Relaxed point defects in Cu2GeSeS2 (Cc)

Each is one defect in a periodic cell, named by the atoms that it adds and removes. Nearby atoms may have rearranged, and its site needn't be the most stable one. Unless it was free, the lattice is the bulk crystal's, which may come from another functional.

One S vacancy (Cu16Ge8S15Se8, charge -2), loosely relaxed in r2SCAN:
47
Lattice="-5.3765 -5.6963 6.2517 5.3765 -5.6963 -6.2517 7.6904 -5.6963 6.2015" pbc="T T T"
Cu 4.433 -6.686 -3.258
S 3.436 -8.536 -2.406
Se 6.727 -6.633 -2.433
S 3.454 -4.812 -2.446
Cu 3.953 -8.831 -0.298
Cu 3.573 -4.533 -0.296
Cu 6.445 -10.566 0.009
Cu 0.203 -2.895 0.026
Ge 6.84 -6.737 0.065
Ge 0.719 -6.899 0.538
Se 8.863 -10.423 0.793
Se 2.117 -9.62 0.847
S 5.778 -8.551 0.838
S 2.313 -3.173 0.814
Ge 2.421 -10.146 3.146
Cu 5.772 -8.672 3.127
Cu -0.898 -8.553 3.118
Cu 2.441 -3.013 3.057
Cu 5.524 -12.336 3.196
Ge -0.912 -4.74 3.208
Ge 8.95 -10.441 3.276
Ge 5.698 -4.632 3.274
Cu 2.181 -6.617 3.668
S 4.53 -14.242 3.939
S 4.542 -10.397 3.892
S 7.889 -8.571 3.92
Se 4.54 -6.716 3.92
S 1.223 -4.687 3.97
Se 7.835 -12.392 4.087
S 1.19 -8.517 4.079
Se -2.047 -6.659 4.086
Cu 7.594 -16.055 6.189
Cu 4.614 -14.118 6.21
Cu 4.447 -10.448 6.181
Cu 1.462 -8.416 6.313
Ge 4.711 -6.755 6.419
Ge -2.091 -6.716 6.803
S 6.88 -6.683 6.92
S 3.548 -12.321 7.042
Se 6.736 -10.549 7.033
Se 0.266 -10.421 7.045
S 6.705 -14.149 7.051
S 3.592 -8.561 7.082
S 0.265 -6.74 7.168
Cu 3.406 -12.343 9.339
Cu 3.561 -8.603 9.374
S 2.457 -10.435 10.147

One Se vacancy (Cu16Ge8S16Se7, charge -2), relaxed in r2SCAN:
47
Lattice="-5.3765 -5.6963 6.2517 5.3765 -5.6963 -6.2517 7.6904 -5.6963 6.2015" pbc="T T T"
Cu 4.412 -6.704 -3.065
S 3.418 -8.609 -2.29
Se 6.729 -6.631 -2.31
S 3.469 -4.777 -2.303
Cu 3.73 -8.112 -0.162
Cu 6.493 -10.522 -0.004
Cu 3.331 -4.741 -0.009
Cu 0.318 -2.777 0.033
Ge 6.811 -6.762 0.09
Ge 0.268 -6.767 0.213
Se 8.867 -10.416 0.824
S 5.674 -8.57 0.83
S 2.435 -2.834 0.822
S 2.401 -6.661 0.866
Ge 2.47 -10.16 2.871
Cu 5.438 -12.282 3.126
Cu 5.738 -8.716 3.122
Cu 2.444 -2.94 3.092
Cu -0.729 -8.684 3.191
Cu 2.203 -6.689 3.162
Ge 9.013 -10.353 3.299
Ge -0.813 -4.761 3.334
Ge 5.701 -4.659 3.286
S 4.58 -14.231 3.944
S 7.871 -8.548 3.938
Se -1.966 -6.75 3.941
Se 7.795 -12.396 3.961
S 4.532 -10.41 3.979
Se 4.555 -6.737 3.956
S 1.329 -4.733 3.958
S 1.332 -8.546 4.086
Cu 7.37 -16.172 6.071
Cu 4.733 -14.191 6.215
Cu 4.41 -10.451 6.243
Cu 1.366 -8.397 6.332
Ge 4.677 -6.782 6.435
Ge -2.116 -6.383 6.59
S 3.569 -12.4 7.032
S 6.857 -14.296 7.1
Se 0.257 -10.408 7.082
Se 6.775 -10.416 7.065
S 3.522 -8.56 7.108
S 0.171 -6.665 7.109
S 6.839 -6.699 7.061
Cu 3.441 -12.367 9.317
Cu 3.598 -8.646 9.379
S 2.493 -10.474 10.14

One Cu vacancy (Cu15Ge8S16Se8, charge -1), relaxed in r2SCAN:
47
Lattice="-5.3765 -5.6963 6.2517 5.3765 -5.6963 -6.2517 7.6904 -5.6963 6.2015" pbc="T T T"
Cu 4.305 -6.597 -3.102
S 3.438 -8.536 -2.282
Se 6.673 -6.683 -2.287
S 3.448 -4.65 -2.329
Cu 3.255 -4.752 -0.059
Cu 6.55 -10.466 -0.015
Cu -0.023 -10.411 0.027
Cu 3.517 -8.441 0.004
Cu 0.259 -2.737 0.016
Ge 0.228 -6.787 0.198
Ge 6.786 -6.752 0.177
Se 2.338 -10.401 0.842
Se 8.879 -10.389 0.819
S 5.646 -8.56 0.83
S 2.377 -6.649 0.813
S 2.382 -2.854 0.845
Cu 5.5 -12.336 3.098
Cu 5.739 -8.648 3.115
Cu 2.209 -6.676 3.121
Cu 2.477 -2.947 3.128
Ge 2.461 -10.298 3.322
Ge 9.028 -10.342 3.3
Ge -0.821 -4.678 3.327
Ge 5.741 -4.655 3.288
S 4.601 -14.239 3.94
Se 7.816 -12.377 3.932
S 4.609 -10.437 3.941
S 1.274 -8.565 3.928
S 7.855 -8.542 3.935
Se 4.543 -6.695 3.947
S 1.335 -4.738 3.939
Se -1.914 -6.763 3.966
Cu 4.717 -14.13 6.219
Cu 4.44 -10.465 6.242
Cu 1.41 -8.44 6.183
Ge -1.869 -6.747 6.401
Ge 4.663 -6.747 6.42
S 6.803 -6.653 7.045
S 6.801 -14.225 7.105
S 3.544 -12.368 7.073
Se 0.227 -10.399 7.079
Se 6.775 -10.398 7.056
S 3.524 -8.557 7.065
S 0.269 -6.672 7.06
Cu 3.457 -12.335 9.399
Cu 3.63 -8.641 9.354
S 2.503 -10.432 10.181

One Ge vacancy (Cu16Ge7S16Se8, charge -4), loosely relaxed in r2SCAN:
47
Lattice="-5.3765 -5.6963 6.2517 5.3765 -5.6963 -6.2517 7.6904 -5.6963 6.2015" pbc="T T T"
Cu 4.312 -6.65 -3.15
Se 6.677 -6.678 -2.289
S 3.401 -4.736 -2.315
S 3.418 -8.533 -2.241
Cu 6.541 -10.486 -0.031
Cu 3.267 -4.871 -0.013
Cu 3.555 -8.331 0.051
Cu 0.192 -2.883 0.057
Ge 6.816 -6.749 0.203
Se 8.877 -10.405 0.774
Se 2.339 -10.309 0.834
S 5.701 -8.573 0.845
S 2.386 -2.933 0.798
S 2.37 -6.667 0.857
Cu -0.863 -8.7 2.97
Cu 8.951 -14.222 3.149
Cu 5.599 -12.305 3.127
Cu 5.729 -8.624 3.144
Cu 2.158 -6.652 3.054
Ge -0.85 -4.595 3.144
Cu 2.456 -2.969 3.088
Ge 8.913 -10.474 3.277
Ge 2.455 -10.284 3.295
Ge 5.75 -4.632 3.314
S 4.582 -14.218 3.922
S 7.871 -8.565 3.933
S 1.274 -4.724 3.936
S 4.589 -10.425 3.964
S 1.255 -8.527 3.977
Se -1.951 -6.694 3.966
Se 4.499 -6.672 3.966
Se 7.798 -12.331 4.101
Cu 4.767 -14.171 6.239
Cu 1.426 -8.436 6.245
Cu 7.631 -16.046 6.262
Cu 4.559 -10.45 6.316
Ge 4.712 -6.757 6.436
Ge -1.922 -6.741 6.438
S 6.849 -14.103 6.976
S 3.586 -12.389 7.037
Se 6.848 -10.604 7.045
S 6.866 -6.679 7.023
Se 0.256 -10.378 7.096
S 3.55 -8.56 7.09
S 0.249 -6.665 7.07
Cu 3.407 -12.345 9.345
S 2.518 -10.425 10.185

One Ge vacancy (Cu16Ge7S16Se8, charge -3, atomic moments summing to 0.9 μB), loosely relaxed in r2SCAN:
47
Lattice="-5.3765 -5.6963 6.2517 5.3765 -5.6963 -6.2517 7.6904 -5.6963 6.2015" pbc="T T T"
Cu 4.307 -6.649 -3.147
S 3.41 -8.539 -2.256
Se 6.668 -6.676 -2.299
S 3.399 -4.734 -2.307
Cu 6.546 -10.476 -0.014
Cu 3.527 -8.319 0.032
Cu 3.269 -4.88 0.002
Cu 0.193 -2.874 0.062
Ge 6.813 -6.746 0.186
Se 8.878 -10.401 0.797
Se 2.324 -10.343 0.836
S 5.668 -8.563 0.824
S 2.385 -2.919 0.811
S 2.368 -6.67 0.876
Cu -0.856 -8.705 2.964
Cu 8.938 -14.245 3.141
Cu 5.605 -12.307 3.131
Cu 5.746 -8.647 3.119
Cu 2.189 -6.612 3.086
Ge -0.845 -4.604 3.147
Cu 2.477 -2.954 3.1
Ge 8.909 -10.472 3.299
Ge 2.461 -10.29 3.296
Ge 5.733 -4.63 3.302
S 4.597 -14.208 3.944
S 7.869 -8.561 3.942
S 1.261 -8.513 3.947
Se 4.527 -6.69 3.949
S 4.593 -10.427 3.964
Se -1.953 -6.697 3.968
S 1.276 -4.701 3.951
Se 7.812 -12.348 4.106
Cu 1.435 -8.423 6.219
Cu 7.621 -16.06 6.252
Cu 4.779 -14.169 6.259
Cu 4.56 -10.448 6.315
Ge 4.687 -6.752 6.433
Ge -1.906 -6.748 6.432
S 6.87 -14.111 6.97
S 3.58 -12.385 7.038
Se 6.851 -10.6 7.049
S 6.834 -6.686 7.02
Se 0.258 -10.374 7.078
S 3.545 -8.563 7.086
S 0.258 -6.666 7.075
Cu 3.409 -12.347 9.343
S 2.493 -10.437 10.179

One interstitial S atom (Cu16Ge8S17Se8, charge -2), loosely relaxed in r2SCAN:
49
Lattice="-5.3765 -5.6963 6.2517 5.3765 -5.6963 -6.2517 7.6904 -5.6963 6.2015" pbc="T T T"
Cu 4.281 -6.637 -3.17
Se 6.604 -6.755 -2.433
S 3.387 -8.555 -2.314
S 3.41 -4.735 -2.314
S 9.459 -8.876 -1.82
Cu 6.603 -10.41 -0.03
Cu 3.46 -8.543 -0.035
Ge 6.702 -6.795 0.015
Cu 3.332 -4.735 -0.022
Cu 0.193 -2.716 -0.018
Ge 0.383 -6.717 0.22
Se 2.338 -10.52 0.769
S 5.597 -8.584 0.768
S 2.497 -6.676 0.836
S 2.272 -2.924 0.788
Se 9.032 -10.282 0.868
Cu 5.682 -8.6 3.044
Cu 2.267 -3.109 3.021
Ge 2.363 -10.366 3.15
Cu -0.899 -8.593 3.148
Cu 2.249 -6.65 3.115
Ge 8.954 -10.343 3.281
Ge -0.99 -4.755 3.256
Se -2.257 -6.693 3.774
S 4.487 -10.356 3.872
S 1.269 -8.555 3.876
S 7.754 -8.553 3.927
Se 4.562 -6.616 3.875
S 1.139 -4.855 3.931
Se 7.787 -12.367 4.013
Cu 5.066 -12.511 4.145
Cu 1.759 -8.582 6.043
Cu 7.695 -16.135 6.147
Cu 4.511 -10.729 6.115
Ge 4.692 -6.743 6.333
Cu 4.829 -13.819 6.428
Ge -1.571 -6.965 6.395
Se 0.304 -10.428 6.83
Se 6.788 -10.423 7.001
S 3.834 -8.711 7.01
S 6.811 -6.618 6.999
S 6.916 -14.211 7.061
S 3.366 -12.319 7.167
S 1.363 -6.695 7.216
S -0.051 -7.652 8.359
Cu 3.592 -8.604 9.29
Cu 3.093 -12.241 9.426
Ge 0.186 -10.032 9.369
S 2.31 -10.273 10.13

One interstitial S atom (Cu16Ge8S17Se8, charge -3, atomic moments summing to 0.8 μB), loosely relaxed in r2SCAN:
49
Lattice="-5.3765 -5.6963 6.2517 5.3765 -5.6963 -6.2517 7.6904 -5.6963 6.2015" pbc="T T T"
Cu 4.287 -6.636 -3.155
Se 6.625 -6.775 -2.48
S 3.413 -8.559 -2.301
S 3.402 -4.735 -2.328
S 9.442 -8.855 -1.781
Cu 6.603 -10.402 -0.029
Cu 3.469 -8.548 -0.023
Ge 6.697 -6.77 -0.027
Cu 3.339 -4.738 -0.038
Cu 0.191 -2.715 -0.021
Ge 0.386 -6.719 0.211
Se 2.33 -10.52 0.768
S 5.609 -8.566 0.77
S 2.506 -6.67 0.821
S 2.279 -2.93 0.769
Se 9.045 -10.276 0.86
Cu 2.297 -3.124 3.002
Ge 2.368 -10.367 3.145
Cu 5.662 -8.575 3.053
Cu 2.27 -6.63 3.102
Ge 5.526 -4.358 3.097
Cu -0.89 -8.595 3.155
Ge 8.942 -10.346 3.265
Ge -0.986 -4.765 3.26
Se -2.263 -6.695 3.748
S 1.29 -8.537 3.842
S 4.479 -10.344 3.894
S 7.743 -8.558 3.929
S 1.147 -4.851 3.926
Se 7.787 -12.383 4.004
Se 4.543 -6.628 3.952
Cu 5.047 -12.503 4.141
Cu 1.823 -8.556 6.004
Cu 4.517 -10.757 6.13
Cu 7.665 -16.134 6.19
Cu 4.824 -13.783 6.444
Ge -1.558 -6.964 6.397
Ge 4.672 -6.797 6.371
Se 0.331 -10.406 6.677
Se 6.801 -10.423 7.006
S 6.803 -6.635 7.021
S 6.907 -14.197 7.071
S 3.833 -8.765 7.071
S 3.334 -12.315 7.191
S 1.365 -6.692 7.197
S -0.091 -7.622 8.325
Cu 3.606 -8.632 9.342
Cu 3.065 -12.238 9.45
S 2.305 -10.277 10.183

One interstitial Se atom (Cu16Ge8S16Se9, charge -2), loosely relaxed in r2SCAN:
49
Lattice="-5.3765 -5.6963 6.2517 5.3765 -5.6963 -6.2517 7.6904 -5.6963 6.2015" pbc="T T T"
Cu 4.377 -6.471 -3.229
Se 6.683 -6.632 -2.381
S 3.717 -8.397 -2.256
S 3.322 -4.722 -2.344
Cu 3.049 -4.787 -0.088
Cu 0.229 -2.723 -0.054
Cu 6.567 -10.431 -0.042
Cu 3.556 -8.484 0.035
Ge 6.689 -6.616 0.112
Ge 0.204 -6.752 0.181
Se 5.373 -4.679 0.442
Se 8.873 -10.366 0.752
S 5.686 -8.51 0.818
S 2.338 -6.708 0.785
S 2.34 -2.835 0.77
Se 2.373 -10.42 0.852
Cu 2.332 -2.929 3.022
Cu 5.54 -12.333 3.074
Cu -0.695 -8.849 3.083
Cu 5.74 -8.54 3.095
Cu 2.152 -6.663 3.051
Cu 9.32 -14.181 3.172
Ge 8.89 -10.329 3.185
Ge 2.609 -10.368 3.277
Ge -0.749 -4.623 3.326
S 4.345 -14.025 3.944
Se 7.833 -12.433 3.901
S 1.382 -8.601 3.879
S 7.864 -8.47 3.876
Se 4.391 -6.716 3.947
S 1.38 -4.742 3.91
S 4.725 -10.387 3.959
Se -1.716 -6.81 3.959
Ge 5.593 -4.481 4.398
Cu 7.352 -16.085 6.04
Cu 1.399 -8.45 6.147
Cu 4.571 -13.935 6.209
Cu 4.452 -10.423 6.231
Ge 4.595 -6.817 6.33
Ge -1.814 -6.753 6.408
Se 6.78 -10.364 7.048
S 0.325 -6.661 7.046
S 6.755 -6.67 6.975
S 6.702 -14.188 7.074
S 3.472 -12.263 7.08
S 3.517 -8.554 7.137
Se 1.59 -10.36 8.783
Cu 3.693 -12.423 9.403
S 3.301 -10.427 10.444

One interstitial Se atom (Cu16Ge8S16Se9, charge -1, atomic moments summing to 0.8 μB), loosely relaxed in r2SCAN:
49
Lattice="-5.3765 -5.6963 6.2517 5.3765 -5.6963 -6.2517 7.6904 -5.6963 6.2015" pbc="T T T"
Cu 4.4 -6.484 -3.218
Se 6.708 -6.647 -2.398
S 3.352 -4.714 -2.354
S 3.697 -8.401 -2.262
Cu 3.059 -4.782 -0.1
Cu 6.511 -10.427 -0.02
Cu 3.543 -8.475 0.026
Cu 0.216 -2.717 -0.029
Ge 6.691 -6.641 0.079
Ge 0.216 -6.736 0.177
Se 5.388 -4.683 0.411
Se 8.825 -10.383 0.777
S 5.665 -8.498 0.832
S 2.346 -6.691 0.79
S 2.338 -2.843 0.77
Se 2.353 -10.406 0.85
Cu 2.361 -2.951 3.017
Cu 5.541 -12.319 3.087
Cu -0.68 -8.811 3.088
Cu 5.734 -8.532 3.112
Cu 2.202 -6.619 3.059
Cu 9.289 -14.177 3.185
Ge 8.911 -10.313 3.209
Ge 2.592 -10.35 3.278
Ge -0.752 -4.618 3.322
S 4.382 -14.051 3.943
Se 7.833 -12.415 3.907
S 1.407 -8.558 3.877
S 7.859 -8.469 3.897
S 1.371 -4.729 3.935
S 4.708 -10.378 3.959
Se -1.73 -6.792 3.956
Se 4.433 -6.675 4.008
Ge 5.622 -4.489 4.314
Cu 7.374 -16.093 6.005
Cu 1.393 -8.425 6.15
Cu 4.591 -14.032 6.209
Cu 4.445 -10.451 6.232
Ge 4.572 -6.812 6.397
Ge -1.842 -6.748 6.403
S 3.485 -12.312 7.049
Se 6.767 -10.367 7.049
S 6.739 -6.654 6.98
S 6.73 -14.194 7.069
S 3.506 -8.574 7.145
S 0.291 -6.667 7.056
Se 1.591 -10.414 8.722
Cu 3.672 -12.434 9.376
S 3.294 -10.436 10.437

One interstitial Cu atom (Cu17Ge8S16Se8, charge +1), loosely relaxed in r2SCAN:
49
Lattice="-5.3765 -5.6963 6.2517 5.3765 -5.6963 -6.2517 7.6904 -5.6963 6.2015" pbc="T T T"
Cu 4.343 -6.64 -3.139
S 3.439 -8.528 -2.283
Se 6.655 -6.697 -2.322
S 3.446 -4.734 -2.319
Cu 3.14 -4.758 -0.075
Cu 6.542 -10.485 -0.027
Cu 3.533 -8.435 -0.015
Cu 0.279 -2.755 -0.001
Cu 0.067 -10.433 0.138
Ge 6.725 -6.829 0.123
Ge 0.256 -6.745 0.196
Se 2.378 -10.387 0.849
Se 8.867 -10.379 0.807
S 5.631 -8.613 0.843
S 2.393 -6.672 0.828
Se 5.557 -4.728 0.844
S 2.382 -2.867 0.853
Cu 5.487 -12.305 3.091
Cu -0.79 -8.636 3.145
Cu 5.739 -8.646 3.117
Cu 2.221 -6.65 3.115
Cu 2.469 -2.953 3.13
Ge 2.458 -10.326 3.308
Ge 8.998 -10.331 3.268
Ge -0.8 -4.641 3.317
Ge 5.65 -4.631 3.344
S 4.57 -14.182 3.95
Se 7.805 -12.365 3.935
S 4.596 -10.42 3.938
S 7.853 -8.536 3.933
S 1.339 -4.738 3.942
S 1.317 -8.535 3.981
Se -1.973 -6.689 3.976
Se 4.544 -6.704 3.954
Cu 4.727 -14.193 6.202
Cu 4.474 -10.455 6.217
Cu 1.423 -8.488 6.273
Ge -1.859 -6.762 6.441
Ge 4.736 -6.676 6.399
S 3.521 -12.41 7.016
S 6.863 -6.661 7.036
S 6.808 -14.238 7.067
Se 6.775 -10.391 7.054
S 3.584 -8.48 7.051
S 0.282 -6.683 7.064
Cu 2.586 -10.431 7.888
Cu 3.406 -12.341 9.376
Cu 3.633 -8.614 9.366
S 2.455 -10.407 10.233

One interstitial Ge atom (Cu16Ge9S16Se8, charge +2), relaxed in r2SCAN:
49
Lattice="-5.3765 -5.6963 6.2517 5.3765 -5.6963 -6.2517 7.6904 -5.6963 6.2015" pbc="T T T"
Cu 4.302 -6.622 -3.151
Cu 7.861 -8.489 -2.832
S 3.415 -4.704 -2.373
S 3.454 -8.507 -2.292
Se 6.61 -6.598 -2.244
Cu 2.848 -4.65 -0.221
Cu 0.199 -2.735 -0.071
Cu 0.056 -10.459 0.046
Cu 6.554 -10.446 0.044
Cu 3.576 -8.48 -0.032
Ge 0.148 -6.765 0.124
Ge 6.836 -6.755 0.21
S 2.335 -6.723 0.68
Se 2.37 -10.373 0.847
Se 8.879 -10.395 0.772
S 5.662 -8.542 0.837
S 2.302 -2.688 0.801
Ge 3.277 -4.695 2.163
Cu 5.538 -12.279 3.07
Cu 5.744 -8.651 3.111
Cu -0.781 -8.633 3.109
Cu 2.227 -6.717 3.099
Ge 8.962 -10.313 3.211
Ge 2.52 -10.337 3.296
Ge -0.843 -4.622 3.266
Ge 5.898 -4.625 3.379
Se 7.834 -12.381 3.882
S 1.321 -8.565 3.943
S 7.86 -8.505 3.887
Se -1.944 -6.693 3.937
S 4.702 -14.158 3.989
S 4.637 -10.42 3.953
Se 4.645 -6.707 4.01
S 1.285 -4.742 3.995
Cu 4.455 -10.454 6.23
Cu 1.486 -8.391 6.189
Cu 4.685 -14.134 6.254
Ge -1.79 -6.656 6.376
Ge 4.7 -6.756 6.464
S 6.804 -14.277 7.048
Se 6.778 -10.37 7.019
S 6.846 -6.653 7.045
S 3.593 -12.354 7.065
Se 0.432 -10.353 7.139
S 3.562 -8.562 7.073
S 0.317 -6.672 7.051
Cu 3.436 -12.319 9.334
Cu 3.667 -8.62 9.334
S 2.633 -10.415 10.237

S in place of one Cu atom (Cu15Ge8S17Se8, charge +1), loosely relaxed in r2SCAN:
48
Lattice="-5.3765 -5.6963 6.2517 5.3765 -5.6963 -6.2517 7.6904 -5.6963 6.2015" pbc="T T T"
Cu 7.805 -8.594 -3.064
Cu 4.233 -6.606 -3.048
S 3.404 -8.534 -2.241
Se 6.615 -6.647 -2.246
S 3.335 -4.76 -2.157
Cu 6.516 -10.428 0.025
Cu 3.507 -8.436 0.026
Ge 0.242 -6.626 0.132
Cu 3.194 -4.728 0.096
Cu 0.231 -2.703 0.058
Ge 6.783 -6.754 0.202
Se 8.858 -10.362 0.838
Se 2.335 -10.382 0.891
S 5.625 -8.536 0.863
S 2.359 -6.664 0.85
S 2.347 -2.813 0.912
S -0.415 -8.927 2.491
Cu 5.506 -12.333 3.115
Cu 5.732 -8.637 3.129
Cu 2.242 -6.553 3.132
Ge 2.509 -10.358 3.346
Ge 8.956 -10.309 3.303
Ge 5.74 -4.641 3.267
Ge -0.843 -4.665 3.398
S 4.581 -14.233 3.927
Se 7.818 -12.382 3.896
Se 4.56 -6.669 3.948
S 4.642 -10.434 3.964
S 1.472 -8.477 4.018
S 7.823 -8.522 3.978
S 1.309 -4.696 3.993
Se -1.998 -6.677 4.082
Cu 7.78 -16.409 6.032
Cu 4.664 -14.144 6.178
Cu 4.439 -10.464 6.247
Cu 1.407 -8.419 6.278
Ge 4.639 -6.721 6.407
Ge -1.886 -6.711 6.479
S 6.885 -14.36 6.65
S 3.557 -12.37 7.067
Se 0.213 -10.398 7.078
Se 6.737 -10.359 7.118
S 3.518 -8.552 7.051
S 6.758 -6.666 7.111
S 0.258 -6.639 7.092
Cu 3.643 -8.637 9.309
Cu 3.435 -12.389 9.359
S 2.524 -10.452 10.06

Se in place of one Cu atom (Cu15Ge8S16Se9, charge +1), loosely relaxed in r2SCAN:
48
Lattice="-5.3765 -5.6963 6.2517 5.3765 -5.6963 -6.2517 7.6904 -5.6963 6.2015" pbc="T T T"
Cu 4.369 -6.648 -3.01
Se 6.703 -6.683 -2.273
S 3.448 -4.725 -2.278
S 3.469 -8.553 -2.237
Cu 6.553 -10.464 -0.002
Cu 3.228 -4.759 -0.007
Cu 0.25 -2.745 0.04
Cu 3.551 -8.488 0.053
Ge 0.297 -6.701 0.199
Ge 6.743 -6.74 0.176
Se 8.872 -10.371 0.82
S 2.416 -6.689 0.834
S 5.668 -8.567 0.854
S 2.378 -2.854 0.858
Se 2.453 -10.424 0.957
Cu 5.517 -12.336 3.106
Cu 5.75 -8.651 3.122
Cu 2.248 -6.646 3.115
Cu 2.471 -2.952 3.129
Cu -0.756 -8.643 3.209
Ge 5.661 -4.638 3.214
Ge 9.011 -10.328 3.28
Ge -0.763 -4.666 3.343
Ge 2.563 -10.349 3.351
S 4.587 -14.211 3.938
Se 7.841 -12.383 3.945
Se 4.565 -6.711 3.94
S 4.683 -10.442 4.003
S 1.37 -8.553 3.959
S 7.864 -8.535 3.958
Se -1.958 -6.689 4.03
S 1.37 -4.745 3.968
Se 7.21 -16.16 5.809
Cu 4.606 -14.086 6.197
Cu 1.394 -8.461 6.221
Cu 4.451 -10.453 6.269
Ge 4.597 -6.754 6.397
Ge -1.821 -6.748 6.509
S 3.509 -12.339 7.041
Se 0.162 -10.387 7.006
Se 6.768 -10.392 7.082
S 3.511 -8.565 7.06
S 0.323 -6.679 7.085
S 6.675 -14.083 7.166
S 6.741 -6.758 7.156
Cu 3.445 -12.413 9.305
Cu 3.726 -8.55 9.311
S 2.537 -10.417 9.764

Cu in place of one S atom (Cu17Ge8S15Se8, charge +1), loosely relaxed in r2SCAN:
48
Lattice="-5.3765 -5.6963 6.2517 5.3765 -5.6963 -6.2517 7.6904 -5.6963 6.2015" pbc="T T T"
Cu 4.326 -6.668 -3.182
S 3.385 -8.554 -2.356
Se 6.634 -6.685 -2.322
S 3.4 -4.785 -2.34
Cu 3.698 -8.797 -0.174
Cu 3.415 -4.464 -0.155
Cu 6.484 -10.392 0.004
Cu 0.193 -2.77 0.022
Ge 6.793 -6.732 0.128
Ge 0.602 -6.753 0.336
Se 2.274 -10.425 0.843
Se 8.846 -10.353 0.8
Se 5.553 -4.729 0.823
S 5.59 -8.481 0.879
S 2.32 -2.809 0.859
Cu 2.881 -6.681 0.989
Cu 5.515 -12.34 3.108
Cu -0.846 -8.683 3.09
Cu 2.473 -2.935 3.128
Cu 5.755 -8.661 3.154
Ge -0.837 -4.672 3.246
Ge 8.928 -10.367 3.27
Ge 2.471 -10.341 3.297
Ge 5.695 -4.639 3.311
Cu 2.198 -6.633 3.422
S 4.577 -14.217 3.944
S 4.604 -10.437 3.931
S 1.263 -8.561 3.948
S 7.856 -8.525 3.943
Se 4.514 -6.712 3.918
S 1.298 -4.689 3.943
Se 7.827 -12.385 4.022
Se -1.989 -6.714 3.968
Cu 7.621 -16.111 6.194
Cu 4.736 -14.1 6.215
Cu 4.452 -10.476 6.22
Cu 1.399 -8.439 6.232
Ge 4.596 -6.758 6.429
Ge -1.861 -6.74 6.424
S 6.868 -14.164 7.042
S 3.546 -12.365 7.047
Se 6.814 -10.477 7.038
S 6.75 -6.657 6.992
S 3.509 -8.599 7.072
S 0.282 -6.647 7.072
Cu 3.384 -12.335 9.333
Cu 3.539 -8.625 9.347
S 2.456 -10.445 10.158

Cu in place of one S atom (Cu17Ge8S15Se8, charge -1), loosely relaxed in r2SCAN:
48
Lattice="-5.3765 -5.6963 6.2517 5.3765 -5.6963 -6.2517 7.6904 -5.6963 6.2015" pbc="T T T"
Cu 4.405 -6.589 -3.253
S 3.43 -8.508 -2.453
Se 6.72 -6.633 -2.422
S 3.401 -4.821 -2.266
Cu 4.043 -8.63 -0.369
Cu 6.453 -10.491 -0.009
Cu -0.015 -10.26 0.018
Cu 2.929 -5.314 0.037
Ge 6.858 -6.678 0.077
Cu 0.284 -2.747 0.053
Ge 0.626 -6.567 0.265
Se 8.909 -10.357 0.782
Se 2.33 -9.821 0.837
Se 5.477 -4.78 0.757
S 2.383 -3.259 0.78
S 5.821 -8.503 0.862
Cu 2.551 -7.444 1.214
Cu 2.45 -2.971 3.023
Cu 5.475 -12.331 3.118
Cu -0.889 -8.636 3.121
Ge 8.975 -10.365 3.243
Ge 2.45 -10.193 3.2
Cu 5.79 -8.646 3.159
Ge -0.89 -4.73 3.237
Ge 5.69 -4.611 3.232
Cu 2.195 -6.614 3.558
S 4.541 -14.224 3.937
S 4.574 -10.388 3.897
S 7.899 -8.522 3.934
Se 4.544 -6.692 3.909
Se 7.8 -12.348 3.985
S 1.211 -8.521 4.046
Se -2.022 -6.67 4.046
S 1.251 -4.673 3.953
Cu 4.722 -14.05 6.221
Cu 4.447 -10.398 6.177
Cu 1.365 -8.487 6.319
Ge 4.71 -6.724 6.42
Ge -2.09 -6.819 6.743
S 6.897 -6.578 6.931
S 6.832 -14.019 7.043
S 3.578 -12.282 7.038
Se 6.757 -10.408 7.009
S 3.551 -8.533 7.065
S 0.265 -6.693 7.103
Cu 3.42 -12.298 9.339
Cu 3.554 -8.597 9.35
S 2.441 -10.408 10.143

Cu in place of one S atom (Cu17Ge8S15Se8, charge -3), loosely relaxed in r2SCAN:
48
Lattice="-5.3765 -5.6963 6.2517 5.3765 -5.6963 -6.2517 7.6904 -5.6963 6.2015" pbc="T T T"
Cu 4.372 -6.658 -3.119
S 3.354 -8.539 -2.387
Se 6.75 -6.616 -2.349
S 3.372 -4.831 -2.259
Cu 4.13 -8.504 -0.36
Cu 6.66 -10.671 0.01
Cu 3.474 -4.996 -0.012
Cu 0.079 -10.313 0.064
Ge 6.971 -6.677 0.12
Cu 0.327 -2.796 0.088
Ge 0.56 -6.723 0.374
S 6.001 -8.591 0.74
S 2.435 -3.242 0.846
Se 8.987 -10.439 0.884
Se 2.393 -9.621 0.893
S -0.583 -0.908 0.939
Cu 2.682 -7.108 1.231
Cu 5.797 -8.659 3.043
Se 4.218 -6.803 3.043
Cu 2.43 -2.955 3.082
Cu 5.438 -12.367 3.219
Ge 2.453 -10.16 3.213
Cu -0.993 -8.642 3.151
Ge 5.577 -4.743 3.176
Ge 8.919 -10.394 3.275
Ge -0.925 -4.737 3.29
Cu 2.01 -6.653 3.755
S 4.576 -10.374 3.925
S 4.523 -14.304 3.98
S 7.847 -8.534 3.993
S 1.214 -4.656 3.99
Se 7.766 -12.388 4.066
S 1.104 -8.589 4.096
Se -2.049 -6.675 4.116
Ge 4.997 -6.684 6.13
Cu 4.481 -10.312 6.204
Cu 4.677 -14.125 6.255
Cu 1.589 -8.266 6.286
Ge -2.127 -6.765 6.83
Se 0.402 -10.316 6.966
S 6.784 -14.131 7.082
S 3.677 -12.262 7.075
Se 6.786 -10.442 7.068
S 3.7 -8.405 7.105
S 0.239 -6.713 7.188
Cu 3.389 -12.323 9.361
Cu 3.483 -8.663 9.366
S 2.343 -10.47 10.186
